Relaxed structures from a DFT study of SiPh(OMe)3 adsorbed on W(110), with half a layer of O in threefold hollows (2×1)

They can include metastable forms and reference structures, such as a clean host or a free molecule. Learned potentials proposed many of the starting structures, and made any amorphous part.

A slab (C9H14O15SiW96), relaxed in r2SCAN+rVV10 with the first 48 atoms held:
135
Lattice="13.7798 0 0 -3.9889 12.308 0 0 0 32" pbc="T T F"
W 4.714 0.513 5
W 11.604 0.513 5
W 0.363 1.538 5
W 7.253 1.538 5
W 2.901 2.564 5
W 9.791 2.564 5
W 5.439 3.59 5
W 12.329 3.59 5
W 1.088 4.615 5
W 7.978 4.615 5
W 3.626 5.641 5
W 10.516 5.641 5
W -0.725 6.667 5
W 6.165 6.667 5
W 1.813 7.692 5
W 8.703 7.692 5
W -2.538 8.718 5
W 4.351 8.718 5
W 0 9.744 5
W 6.89 9.744 5
W 2.538 10.77 5
W 9.428 10.77 5
W -1.813 11.795 5
W 5.077 11.795 5
W 0 0 7.235
W 6.89 0 7.235
W 2.538 1.026 7.235
W 9.428 1.026 7.235
W 5.077 2.051 7.235
W 11.967 2.051 7.235
W 0.725 3.077 7.235
W 7.615 3.077 7.235
W 3.264 4.103 7.235
W 10.154 4.103 7.235
W -1.088 5.128 7.235
W 5.802 5.128 7.235
W 1.45 6.154 7.235
W 8.34 6.154 7.235
W 3.989 7.18 7.235
W 10.879 7.18 7.235
W -0.363 8.205 7.235
W 6.527 8.205 7.235
W 2.176 9.231 7.235
W 9.066 9.231 7.235
W -2.176 10.257 7.235
W 4.714 10.257 7.235
W 0.363 11.282 7.235
W 7.253 11.282 7.235
W 4.697 0.525 9.447
W 2.883 2.578 9.447
W 11.586 0.513 9.457
W 0.349 1.544 9.494
W 7.24 1.544 9.497
W 9.772 2.566 9.46
W 5.426 3.599 9.496
W 12.316 3.591 9.495
W 1.069 4.618 9.451
W 7.958 4.619 9.46
W 10.503 5.644 9.497
W 3.611 5.65 9.499
W -0.744 6.674 9.461
W 6.145 6.671 9.461
W 1.79 7.705 9.504
W 8.693 7.698 9.498
W -2.544 8.725 9.479
W 4.334 8.72 9.459
W 6.877 9.749 9.499
W -0.022 9.754 9.512
W 2.522 10.772 9.455
W 9.422 10.769 9.464
W -1.826 11.801 9.503
W 5.064 11.799 9.499
W 13.666 0.038 11.646
W 4.964 2.107 11.648
W 1.334 6.178 11.645
W 6.773 0.049 11.656
W 2.573 1.025 11.683
W 9.456 1.003 11.714
W 11.848 2.084 11.663
W 0.753 3.058 11.705
W 7.642 3.058 11.714
W 3.146 4.147 11.66
W 10.029 4.13 11.663
W -1.069 5.089 11.687
W 5.824 5.113 11.715
W 8.209 6.186 11.663
W 10.884 7.134 11.698
W 4.01 7.163 11.716
W -0.491 8.181 11.732
W 6.399 8.245 11.664
W 2.205 9.213 11.701
W 9.077 9.194 11.696
W -2.303 10.255 11.747
W 4.593 10.298 11.664
W 0.4 11.28 11.683
W 7.281 11.262 11.708
O 0.572 9.609 12.827
O -1.211 11.688 12.835
O 0.919 1.335 12.851
O 7.8 1.34 12.862
O -0.901 3.382 12.859
O 5.983 3.393 12.861
O 4.164 5.442 12.865
O 11.069 5.428 12.862
O 2.349 7.488 12.866
O 9.254 7.487 12.864
O 7.444 9.543 12.864
O 5.623 11.592 12.862
O -0.883 7.784 14.128
O -2.506 9.828 14.134
H -0.912 5.743 14.497
H 0.708 6.509 14.531
H -3.15 11.767 14.528
H 9.363 10.504 14.552
C -0.341 6.62 14.804
C -3.391 10.748 14.829
Si -1.362 9.066 15.085
H 10.682 6.827 15.501
H -1.047 12.006 15.505
H 1.486 8.525 15.584
C 1.341 9.598 15.642
C 0.053 10.147 15.556
C -0.073 11.54 15.591
C 5.038 0.051 15.665
H 7.183 0.128 15.737
H 4.921 1.129 15.659
C 2.462 10.412 15.722
C 2.32 11.796 15.715
H 3.45 9.967 15.759
H -0.432 6.745 15.885
H 9.636 8.188 15.936
H -3.269 10.638 15.909
C 10.51 7.611 16.245
O -2.125 8.463 16.385
H 10.318 7.155 17.215

A slab (C9H14O15SiW96), relaxed in r2SCAN+rVV10 with the first 48 atoms held:
135
Lattice="13.7798 0 0 -3.9889 12.308 0 0 0 32" pbc="T T F"
W 4.714 0.513 5
W 11.604 0.513 5
W 0.363 1.538 5
W 7.253 1.538 5
W 2.901 2.564 5
W 9.791 2.564 5
W 5.439 3.59 5
W 12.329 3.59 5
W 1.088 4.615 5
W 7.978 4.615 5
W 3.626 5.641 5
W 10.516 5.641 5
W -0.725 6.667 5
W 6.165 6.667 5
W 1.813 7.692 5
W 8.703 7.692 5
W -2.538 8.718 5
W 4.351 8.718 5
W 0 9.744 5
W 6.89 9.744 5
W 2.538 10.77 5
W 9.428 10.77 5
W -1.813 11.795 5
W 5.077 11.795 5
W 0 0 7.235
W 6.89 0 7.235
W 2.538 1.026 7.235
W 9.428 1.026 7.235
W 5.077 2.051 7.235
W 11.967 2.051 7.235
W 0.725 3.077 7.235
W 7.615 3.077 7.235
W 3.264 4.103 7.235
W 10.154 4.103 7.235
W -1.088 5.128 7.235
W 5.802 5.128 7.235
W 1.45 6.154 7.235
W 8.34 6.154 7.235
W 3.989 7.18 7.235
W 10.879 7.18 7.235
W -0.363 8.205 7.235
W 6.527 8.205 7.235
W 2.176 9.231 7.235
W 9.066 9.231 7.235
W -2.176 10.257 7.235
W 4.714 10.257 7.235
W 0.363 11.282 7.235
W 7.253 11.282 7.235
W 11.586 0.523 9.449
W 9.773 2.576 9.449
W 4.697 0.514 9.456
W 0.35 1.544 9.495
W 7.24 1.545 9.494
W 2.882 2.566 9.459
W 5.426 3.592 9.495
W 12.315 3.598 9.496
W 1.068 4.619 9.459
W 7.96 4.62 9.453
W 3.615 5.645 9.496
W 10.501 5.65 9.499
W -0.745 6.671 9.459
W 6.147 6.677 9.464
W 1.804 7.699 9.496
W 8.678 7.705 9.506
W -2.556 8.72 9.458
W 4.347 8.726 9.479
W -0.012 9.749 9.498
W 6.868 9.754 9.519
W 2.532 10.77 9.463
W 9.411 10.771 9.455
W -1.826 11.799 9.497
W 5.064 11.803 9.505
W 6.775 0.043 11.644
W 11.854 2.103 11.65
W 8.221 6.185 11.649
W 13.662 0.047 11.654
W 2.566 1.004 11.711
W 9.463 1.018 11.69
W 4.959 2.087 11.663
W 0.751 3.057 11.711
W 7.646 3.058 11.706
W 3.139 4.13 11.661
W 10.036 4.147 11.661
W -1.065 5.112 11.713
W 5.824 5.092 11.689
W 1.319 6.182 11.657
W 3.996 7.135 11.69
W 10.902 7.163 11.714
W -0.49 8.244 11.662
W 6.4 8.203 11.748
W 2.185 9.195 11.692
W 9.093 9.213 11.704
W -2.297 10.298 11.662
W 4.586 10.264 11.746
W 0.391 11.263 11.705
W 7.289 11.269 11.691
O 7.808 1.337 12.85
O 0.91 1.339 12.858
O -0.907 3.393 12.859
O 5.99 3.383 12.857
O 4.183 5.429 12.857
O 11.054 5.442 12.861
O 2.363 7.486 12.851
O 9.248 7.49 12.865
O 0.553 9.543 12.857
O 7.481 9.601 12.873
O -1.266 11.592 12.857
O 5.688 11.68 12.858
O 5.84 7.817 14.107
O 4.215 9.859 14.092
H 2.475 10.948 14.374
H 6.292 5.824 14.476
H 7.673 6.968 14.601
H 3.997 11.854 14.654
C 6.618 6.808 14.815
C 3.481 10.906 14.794
H 3.358 6.511 14.872
H 6.684 11.461 15.014
Si 5.089 8.891 15.137
H 7.966 10.27 15.306
C 7.079 10.74 15.731
C 3.276 6.864 15.893
H 6.439 6.886 15.89
H 3.41 10.663 15.857
O 6.1 9.749 16.047
C 4.006 7.983 16.315
H 1.884 5.325 16.431
H 7.339 11.245 16.66
C 2.443 6.188 16.775
C 3.888 8.396 17.649
H 4.462 9.247 17.998
C 2.329 6.617 18.092
C 3.054 7.719 18.53
H 1.678 6.09 18.779
H 2.975 8.049 19.559

A slab (C9H14O15SiW96), relaxed in r2SCAN+rVV10 with the first 48 atoms held:
135
Lattice="13.7798 0 0 -3.9889 12.308 0 0 0 32" pbc="T T F"
W 4.714 0.513 5
W 11.604 0.513 5
W 0.363 1.538 5
W 7.253 1.538 5
W 2.901 2.564 5
W 9.791 2.564 5
W 5.439 3.59 5
W 12.329 3.59 5
W 1.088 4.615 5
W 7.978 4.615 5
W 3.626 5.641 5
W 10.516 5.641 5
W -0.725 6.667 5
W 6.165 6.667 5
W 1.813 7.692 5
W 8.703 7.692 5
W -2.538 8.718 5
W 4.351 8.718 5
W 0 9.744 5
W 6.89 9.744 5
W 2.538 10.77 5
W 9.428 10.77 5
W -1.813 11.795 5
W 5.077 11.795 5
W 0 0 7.235
W 6.89 0 7.235
W 2.538 1.026 7.235
W 9.428 1.026 7.235
W 5.077 2.051 7.235
W 11.967 2.051 7.235
W 0.725 3.077 7.235
W 7.615 3.077 7.235
W 3.264 4.103 7.235
W 10.154 4.103 7.235
W -1.088 5.128 7.235
W 5.802 5.128 7.235
W 1.45 6.154 7.235
W 8.34 6.154 7.235
W 3.989 7.18 7.235
W 10.879 7.18 7.235
W -0.363 8.205 7.235
W 6.527 8.205 7.235
W 2.176 9.231 7.235
W 9.066 9.231 7.235
W -2.176 10.257 7.235
W 4.714 10.257 7.235
W 0.363 11.282 7.235
W 7.253 11.282 7.235
W 4.697 0.524 9.451
W 11.585 0.514 9.459
W 0.35 1.541 9.494
W 7.238 1.546 9.497
W 2.884 2.569 9.454
W 9.77 2.566 9.458
W 5.424 3.598 9.499
W 12.318 3.593 9.492
W 1.072 4.626 9.463
W 7.959 4.619 9.46
W 10.506 5.646 9.494
W 3.603 5.653 9.507
W -0.731 6.676 9.476
W 6.147 6.669 9.459
W 1.791 7.702 9.523
W 8.691 7.698 9.498
W -2.546 8.72 9.461
W 4.334 8.72 9.457
W 6.877 9.748 9.498
W -0.012 9.751 9.506
W 2.52 10.777 9.452
W 9.41 10.771 9.456
W -1.826 11.803 9.492
W 5.064 11.8 9.496
W -2.292 10.305 11.639
W 6.777 0.049 11.653
W 13.663 0.037 11.664
W 2.571 1.008 11.706
W 9.453 1.004 11.711
W 4.959 2.096 11.662
W 11.843 2.077 11.656
W 0.752 3.042 11.688
W 7.637 3.058 11.714
W 3.145 4.138 11.654
W 10.022 4.124 11.658
W -1.078 5.081 11.678
W 5.827 5.112 11.715
W 1.322 6.163 11.745
W 8.214 6.192 11.662
W 10.889 7.148 11.685
W 4.017 7.162 11.707
W -0.492 8.222 11.739
W 6.409 8.247 11.663
W 2.213 9.214 11.701
W 9.095 9.213 11.705
W 4.597 10.303 11.656
W 0.398 11.272 11.695
W 7.281 11.26 11.711
O -0.889 3.377 12.843
O 11.064 5.434 12.823
O 0.913 1.332 12.859
O 7.798 1.341 12.862
O 5.979 3.391 12.865
O 4.175 5.439 12.867
O 2.407 7.539 12.882
O 9.26 7.491 12.86
O 7.44 9.54 12.86
O 0.613 9.618 12.867
O -1.256 11.598 12.851
O 5.627 11.595 12.859
O 0.663 5.801 14.13
O -0.983 7.857 14.085
H -2.577 9.151 14.382
H 1.469 3.923 14.503
H -0.954 9.868 14.603
H 2.602 5.295 14.662
C -1.573 8.992 14.783
C 1.588 4.948 14.859
Si -0.441 6.621 15.073
H 1.28 8.852 15.338
H -0.707 3.7 15.527
C 12.095 4.149 15.64
C 11.939 5.54 15.584
H 10.469 7.13 15.625
C 10.642 6.063 15.697
H 11.137 2.236 15.785
C 10.995 3.311 15.772
C 9.543 5.228 15.834
H 8.856 3.193 15.928
C 9.716 3.848 15.856
H 1.38 4.994 15.931
H 8.548 5.654 15.891
H -1.627 8.788 15.853
H 2.352 7.586 15.963
C 1.445 8.159 16.167
O 0.328 7.274 16.34
H 1.569 8.717 17.094

A slab (C9H14O15SiW96), relaxed in r2SCAN+rVV10 with the first 48 atoms held:
135
Lattice="13.7798 0 0 -3.9889 12.308 0 0 0 32" pbc="T T F"
W 4.714 0.513 5
W 11.604 0.513 5
W 0.363 1.538 5
W 7.253 1.538 5
W 2.901 2.564 5
W 9.791 2.564 5
W 5.439 3.59 5
W 12.329 3.59 5
W 1.088 4.615 5
W 7.978 4.615 5
W 3.626 5.641 5
W 10.516 5.641 5
W -0.725 6.667 5
W 6.165 6.667 5
W 1.813 7.692 5
W 8.703 7.692 5
W -2.538 8.718 5
W 4.351 8.718 5
W 0 9.744 5
W 6.89 9.744 5
W 2.538 10.77 5
W 9.428 10.77 5
W -1.813 11.795 5
W 5.077 11.795 5
W 0 0 7.235
W 6.89 0 7.235
W 2.538 1.026 7.235
W 9.428 1.026 7.235
W 5.077 2.051 7.235
W 11.967 2.051 7.235
W 0.725 3.077 7.235
W 7.615 3.077 7.235
W 3.264 4.103 7.235
W 10.154 4.103 7.235
W -1.088 5.128 7.235
W 5.802 5.128 7.235
W 1.45 6.154 7.235
W 8.34 6.154 7.235
W 3.989 7.18 7.235
W 10.879 7.18 7.235
W -0.363 8.205 7.235
W 6.527 8.205 7.235
W 2.176 9.231 7.235
W 9.066 9.231 7.235
W -2.176 10.257 7.235
W 4.714 10.257 7.235
W 0.363 11.282 7.235
W 7.253 11.282 7.235
W 4.697 0.516 9.459
W 11.584 0.513 9.453
W 0.351 1.546 9.499
W 7.24 1.544 9.5
W 2.883 2.567 9.46
W 9.773 2.566 9.458
W 5.428 3.595 9.5
W 12.317 3.596 9.505
W 1.067 4.616 9.465
W 7.962 4.618 9.459
W 3.612 5.647 9.501
W 10.508 5.644 9.503
W -0.743 6.667 9.463
W 6.146 6.669 9.459
W 1.799 7.698 9.501
W 8.69 7.697 9.498
W -2.557 8.722 9.454
W 4.333 8.72 9.458
W 6.877 9.748 9.498
W -0.014 9.751 9.496
W 2.52 10.772 9.458
W 9.41 10.771 9.455
W -1.827 11.802 9.498
W 5.063 11.8 9.498
W 11.844 2.073 11.65
W -0.484 8.26 11.648
W 6.771 0.04 11.661
W 13.66 0.035 11.653
W 2.571 1.006 11.712
W 9.454 1.006 11.714
W 4.962 2.092 11.664
W 0.765 3.058 11.722
W 7.646 3.06 11.713
W 3.155 4.145 11.657
W 10.037 4.137 11.665
W 5.837 5.112 11.712
W 1.345 6.202 11.659
W 8.224 6.197 11.659
W 4.024 7.164 11.714
W 10.905 7.17 11.703
W 6.411 8.247 11.661
W 2.207 9.213 11.713
W 9.093 9.215 11.709
W -2.293 10.3 11.66
W 4.594 10.295 11.661
W 0.393 11.267 11.712
W 7.277 11.261 11.706
W -1.043 5.139 11.753
O 0.903 1.321 12.846
O -0.915 3.38 12.819
O 11.033 5.453 12.845
O 7.79 1.34 12.857
O 5.987 3.392 12.861
O 4.183 5.448 12.857
O 2.36 7.493 12.864
O 9.252 7.497 12.857
O 0.553 9.549 12.857
O 7.437 9.548 12.858
O -1.267 11.594 12.857
O 5.619 11.589 12.857
O -0.394 5.621 14.484
H -1.81 7.125 14.64
H -0.107 7.66 14.555
H 3.113 3.284 14.7
H 2.556 4.959 14.902
O 1.09 3.465 14.951
C -0.788 6.911 14.966
H 9.051 0.766 15.203
C 2.411 3.928 15.236
H 7.355 12.147 15.197
C 11.195 0.91 15.284
C 9.903 1.429 15.292
H 13.294 1.354 15.325
C 12.29 1.762 15.371
C 9.71 2.803 15.397
H 8.704 3.209 15.397
C 12.113 3.148 15.463
C 10.807 3.654 15.485
Si -0.219 4.296 15.46
H 10.64 4.725 15.536
H -0.737 6.947 16.054
H 2.621 3.866 16.306
O 0.037 4.935 16.946
H 0.802 3.345 18.06
C 0.039 4.127 18.117
H -0.935 3.654 18.269
H 0.26 4.771 18.967

A slab (C9H14O15SiW96), relaxed in r2SCAN+rVV10 with the first 48 atoms held:
135
Lattice="13.7798 0 0 -3.9889 12.308 0 0 0 32" pbc="T T F"
W 4.714 0.513 5
W 11.604 0.513 5
W 0.363 1.538 5
W 7.253 1.538 5
W 2.901 2.564 5
W 9.791 2.564 5
W 5.439 3.59 5
W 12.329 3.59 5
W 1.088 4.615 5
W 7.978 4.615 5
W 3.626 5.641 5
W 10.516 5.641 5
W -0.725 6.667 5
W 6.165 6.667 5
W 1.813 7.692 5
W 8.703 7.692 5
W -2.538 8.718 5
W 4.351 8.718 5
W 0 9.744 5
W 6.89 9.744 5
W 2.538 10.77 5
W 9.428 10.77 5
W -1.813 11.795 5
W 5.077 11.795 5
W 0 0 7.235
W 6.89 0 7.235
W 2.538 1.026 7.235
W 9.428 1.026 7.235
W 5.077 2.051 7.235
W 11.967 2.051 7.235
W 0.725 3.077 7.235
W 7.615 3.077 7.235
W 3.264 4.103 7.235
W 10.154 4.103 7.235
W -1.088 5.128 7.235
W 5.802 5.128 7.235
W 1.45 6.154 7.235
W 8.34 6.154 7.235
W 3.989 7.18 7.235
W 10.879 7.18 7.235
W -0.363 8.205 7.235
W 6.527 8.205 7.235
W 2.176 9.231 7.235
W 9.066 9.231 7.235
W -2.176 10.257 7.235
W 4.714 10.257 7.235
W 0.363 11.282 7.235
W 7.253 11.282 7.235
W 9.775 2.58 9.445
W 4.701 0.512 9.457
W 11.584 0.519 9.457
W 0.349 1.542 9.493
W 7.243 1.544 9.494
W 2.887 2.56 9.457
W 5.428 3.59 9.5
W 12.316 3.597 9.495
W 1.069 4.619 9.455
W 7.96 4.622 9.456
W 3.613 5.64 9.491
W 10.5 5.652 9.495
W -0.745 6.672 9.456
W 6.146 6.664 9.453
W 1.804 7.696 9.492
W 8.685 7.7 9.496
W -2.56 8.725 9.459
W 4.343 8.731 9.477
W -0.011 9.751 9.494
W 6.858 9.761 9.512
W 2.549 10.771 9.475
W 9.406 10.771 9.459
W -1.827 11.798 9.503
W 5.073 11.804 9.523
W 6.795 0.031 11.645
W -0.496 8.245 11.649
W 6.418 8.211 11.642
W 13.638 0.044 11.655
W 2.573 1.001 11.711
W 9.455 1.042 11.665
W 4.964 2.086 11.667
W 11.855 2.112 11.659
W 0.76 3.052 11.703
W 7.645 3.068 11.703
W 3.146 4.128 11.657
W 10.04 4.16 11.654
W -1.06 5.117 11.701
W 5.835 5.102 11.709
W 1.326 6.185 11.657
W 8.224 6.196 11.665
W 4.008 7.122 11.689
W 10.901 7.17 11.708
W 2.183 9.184 11.688
W 9.08 9.22 11.711
W -2.296 10.301 11.671
W 0.398 11.263 11.703
W 7.277 11.274 11.721
W 4.551 10.171 11.935
O 0.916 1.327 12.848
O 7.827 1.374 12.837
O -0.89 3.411 12.839
O 0.562 9.534 12.847
O 5.985 3.384 12.856
O 4.173 5.423 12.854
O 11.062 5.452 12.854
O 2.361 7.472 12.852
O 9.245 7.5 12.858
O 7.429 9.527 12.85
O -1.267 11.589 12.858
O 5.894 11.924 13.163
O 4.497 9.839 13.802
H 4.674 7.879 14.435
H 2.96 11.756 14.502
C 4.285 8.848 14.777
Si 6.01 12.221 14.816
H 3.216 8.736 14.979
H 12.905 0.169 15.132
C 11.105 1.363 15.123
H 9.53 2.83 15.215
C 12.485 1.161 15.281
C 10.596 2.656 15.321
O 6.681 10.871 15.418
O 8.58 0.323 15.458
C 3.29 12.082 15.495
C -0.456 2.207 15.642
H 0.608 2.032 15.748
C 11.436 3.704 15.673
H 4.817 9.14 15.684
C -0.982 3.477 15.842
H 11.03 4.7 15.806
H 6.6 0.546 15.854
H -0.327 4.296 16.114
H 3.253 11.222 16.169
C 6.999 10.707 16.794
H 7.55 9.773 16.898
H 7.619 11.53 17.163
H 6.09 10.656 17.402

The free adsorbate (C9H14O3Si), relaxed in r2SCAN+rVV10:
27
C9H14O3Si
Si -0.804 -0.491 -0.32
C 1.451 0.446 1.165
C 2.578 1.236 1.357
C 2.959 2.153 0.384
C 2.212 2.279 -0.782
C 1.088 1.486 -0.972
C 0.687 0.557 -0.003
H 1.154 -0.263 1.928
H 3.159 1.139 2.266
H 3.838 2.77 0.534
H 2.507 2.994 -1.541
H 0.511 1.592 -1.886
C 0.485 -2.469 -1.546
O -0.593 -1.546 -1.545
H 0.456 -3.12 -0.665
H 0.399 -3.085 -2.44
H 1.449 -1.952 -1.565
C -2.164 -2.196 1.224
O -1.101 -1.261 1.093
H -2.121 -2.618 2.228
H -2.072 -3.005 0.493
H -3.134 -1.711 1.084
C -2.605 1.456 -0.062
O -2.083 0.382 -0.83
H -2.907 1.124 0.936
H -1.869 2.259 0.045
H -3.479 1.846 -0.582

A slab (C9H14O15SiW96), relaxed in rev-vdW-DF2 with the first 48 atoms held:
135
Lattice="13.8253 0 0 -4.0021 12.3486 0 0 0 32.1056" pbc="T T F"
W 4.73 0.515 5.017
W 11.642 0.515 5.017
W 0.364 1.543 5.017
W 7.277 1.543 5.017
W 2.911 2.573 5.017
W 9.823 2.573 5.017
W 5.457 3.602 5.017
W 12.37 3.602 5.017
W 1.092 4.63 5.017
W 8.004 4.63 5.017
W 3.638 5.66 5.017
W 10.551 5.66 5.017
W -0.727 6.689 5.017
W 6.185 6.689 5.017
W 1.819 7.717 5.017
W 8.732 7.717 5.017
W -2.546 8.747 5.017
W 4.365 8.747 5.017
W 0 9.776 5.017
W 6.913 9.776 5.017
W 2.546 10.806 5.017
W 9.459 10.806 5.017
W -1.819 11.834 5.017
W 5.094 11.834 5.017
W 0 0 7.259
W 6.913 0 7.259
W 2.546 1.029 7.259
W 9.459 1.029 7.259
W 5.094 2.058 7.259
W 12.007 2.058 7.259
W 0.727 3.087 7.259
W 7.64 3.087 7.259
W 3.275 4.117 7.259
W 10.188 4.117 7.259
W -1.092 5.145 7.259
W 5.821 5.145 7.259
W 1.455 6.174 7.259
W 8.367 6.174 7.259
W 4.002 7.204 7.259
W 10.915 7.204 7.259
W -0.364 8.232 7.259
W 6.548 8.232 7.259
W 2.183 9.262 7.259
W 9.096 9.262 7.259
W -2.183 10.291 7.259
W 4.73 10.291 7.259
W 0.364 11.319 7.259
W 7.277 11.319 7.259
W 4.71 0.528 9.476
W 11.623 0.516 9.486
W 0.35 1.549 9.524
W 7.263 1.549 9.526
W 2.891 2.587 9.476
W 9.803 2.575 9.489
W 5.442 3.611 9.526
W 12.355 3.603 9.524
W 1.071 4.635 9.481
W 7.983 4.635 9.489
W 3.621 5.668 9.529
W 10.537 5.662 9.527
W -0.748 6.698 9.492
W 6.164 6.693 9.49
W 1.795 7.73 9.534
W 8.721 7.722 9.527
W 4.346 8.75 9.488
W -2.554 8.755 9.509
W -0.023 9.784 9.543
W 6.898 9.78 9.529
W 2.528 10.808 9.484
W 9.452 10.806 9.493
W -1.834 11.838 9.534
W 5.079 11.838 9.528
W 13.704 0.044 11.682
W 6.788 0.054 11.691
W 2.573 1.031 11.718
W 9.481 1.009 11.746
W 4.973 2.118 11.686
W 11.88 2.096 11.7
W 0.748 3.07 11.738
W 7.66 3.07 11.746
W 10.055 4.148 11.7
W 3.148 4.165 11.699
W -1.08 5.11 11.721
W 5.836 5.131 11.748
W 1.331 6.204 11.683
W 8.229 6.21 11.7
W 4.016 7.188 11.749
W 10.912 7.159 11.733
W 6.413 8.276 11.702
W 2.205 9.245 11.733
W 9.099 9.224 11.727
W 4.602 10.336 11.7
W 0.394 11.32 11.715
W 7.299 11.301 11.74
W -0.501 8.215 11.775
W -2.318 10.291 11.786
O 0.921 1.345 12.896
O 7.826 1.349 12.906
O -0.904 3.399 12.905
O 6.003 3.409 12.906
O 11.102 5.449 12.906
O 4.178 5.465 12.91
O 2.358 7.52 12.91
O 9.281 7.515 12.91
O 0.576 9.65 12.874
O 7.467 9.579 12.907
O 5.642 11.634 12.906
O -1.219 11.728 12.88
O -0.888 7.828 14.197
O -2.548 9.862 14.201
H -0.92 5.779 14.586
H 0.715 6.545 14.591
H 9.327 10.474 14.603
H -3.266 11.791 14.59
C -0.339 6.663 14.879
C -3.475 10.755 14.89
Si -1.381 9.117 15.16
H 10.006 7.762 15.455
H 1.506 8.647 15.641
C 0.018 10.235 15.629
H -1.149 12.068 15.608
C 1.325 9.721 15.719
C -0.155 11.627 15.694
C 4.946 0.133 15.801
H 4.794 1.214 15.815
C 2.423 10.572 15.832
H 7.099 0.277 15.899
H 3.431 10.155 15.871
C 2.236 11.956 15.855
H -0.411 6.8 15.969
H -3.361 10.65 15.979
C 10.565 7.629 16.395
H 10.907 6.585 16.456
O -2.131 8.518 16.483
H 9.904 7.838 17.247

A slab (C9H14O15SiW96), relaxed in vdW-DF2 with the first 48 atoms held:
135
Lattice="14.1464 0 0 -4.095 12.6354 0 0 0 32.8512" pbc="T T F"
W 4.839 0.527 5.133
W 11.913 0.527 5.133
W 0.373 1.579 5.133
W 7.446 1.579 5.133
W 2.978 2.632 5.133
W 10.051 2.632 5.133
W 5.584 3.686 5.133
W 12.657 3.686 5.133
W 1.117 4.738 5.133
W 8.19 4.738 5.133
W 3.722 5.791 5.133
W 10.796 5.791 5.133
W -0.744 6.844 5.133
W 6.329 6.844 5.133
W 1.861 7.897 5.133
W 8.934 7.897 5.133
W -2.606 8.95 5.133
W 4.467 8.95 5.133
W 0 10.003 5.133
W 7.073 10.003 5.133
W 2.605 11.056 5.133
W 9.679 11.056 5.133
W -1.861 12.109 5.133
W 5.212 12.109 5.133
W 0 0 7.427
W 7.073 0 7.427
W 2.606 1.053 7.427
W 9.679 1.053 7.427
W 5.212 2.106 7.427
W 12.285 2.106 7.427
W 0.744 3.159 7.427
W 7.818 3.159 7.427
W 3.351 4.212 7.427
W 10.424 4.212 7.427
W -1.117 5.264 7.427
W 5.956 5.264 7.427
W 1.489 6.318 7.427
W 8.562 6.318 7.427
W 4.095 7.371 7.427
W 11.168 7.371 7.427
W -0.373 8.423 7.427
W 6.701 8.423 7.427
W 2.234 9.476 7.427
W 9.307 9.476 7.427
W -2.234 10.53 7.427
W 4.839 10.53 7.427
W 0.373 11.582 7.427
W 7.446 11.582 7.427
W 4.821 0.535 9.701
W 11.893 0.529 9.71
W 2.959 2.643 9.701
W 10.031 2.635 9.711
W 1.097 4.742 9.704
W 8.17 4.742 9.711
W 6.309 6.848 9.713
W -0.766 6.85 9.71
W -2.62 8.957 9.724
W 4.449 8.952 9.71
W 2.589 11.058 9.708
W 9.666 11.058 9.714
W 0.361 1.586 9.751
W 7.434 1.585 9.753
W 5.572 3.694 9.752
W 12.645 3.689 9.751
W 3.71 5.799 9.755
W 10.784 5.797 9.754
W 1.845 7.907 9.757
W 8.925 7.903 9.756
W -0.016 10.008 9.762
W 7.061 10.008 9.756
W -1.875 12.111 9.759
W 5.2 12.113 9.755
W 6.939 0.047 11.966
W 14.014 0.041 11.961
W 9.724 1.031 12.025
W 2.655 1.05 12.003
W 12.149 2.142 11.974
W 5.08 2.159 11.961
W 0.787 3.139 12.018
W 7.861 3.138 12.025
W 10.284 4.242 11.973
W 3.214 4.256 11.973
W -1.081 5.232 12.002
W 5.996 5.247 12.027
W 1.354 6.348 11.959
W 8.418 6.351 11.976
W 11.197 7.335 12.02
W 4.134 7.352 12.027
W -0.515 8.423 12.003
W 6.56 8.463 11.976
W 9.342 9.445 12.018
W 2.282 9.456 12.016
W -2.376 10.546 12.021
W 4.706 10.57 11.975
W 0.426 11.574 12.001
W 7.491 11.562 12.023
O 0.577 9.828 13.146
O 0.948 1.365 13.179
O 8.015 1.369 13.186
O -0.917 3.473 13.183
O 6.151 3.475 13.185
O 4.285 5.58 13.188
O 11.367 5.57 13.181
O 2.419 7.681 13.186
O 9.502 7.681 13.188
O 7.649 9.793 13.188
O 5.78 11.896 13.187
O -1.258 11.962 13.155
O -1.013 7.942 14.825
O -2.519 10.084 14.869
H -1.15 5.883 15.126
H 0.516 6.537 15.096
H -3.111 12.077 15.143
H 9.728 10.862 15.212
C -0.506 6.705 15.437
C -3.391 11.086 15.499
Si -1.348 9.289 15.77
H -0.763 12.245 15.918
H 5.425 0.898 15.97
C 0.175 11.713 16.015
C 1.365 12.452 16.032
C 0.193 10.304 16.064
C 2.599 11.796 16.106
H 3.52 12.366 16.089
H 1.51 8.581 16.181
C 1.447 9.663 16.165
H 3.587 9.882 16.243
C 2.636 10.398 16.186
H 10.334 8.073 16.414
H -0.517 6.785 16.525
H -3.302 11.044 16.586
O -1.994 8.82 17.216
C 10.942 8.01 17.321
H 11.219 6.968 17.495
H 10.37 8.379 18.171
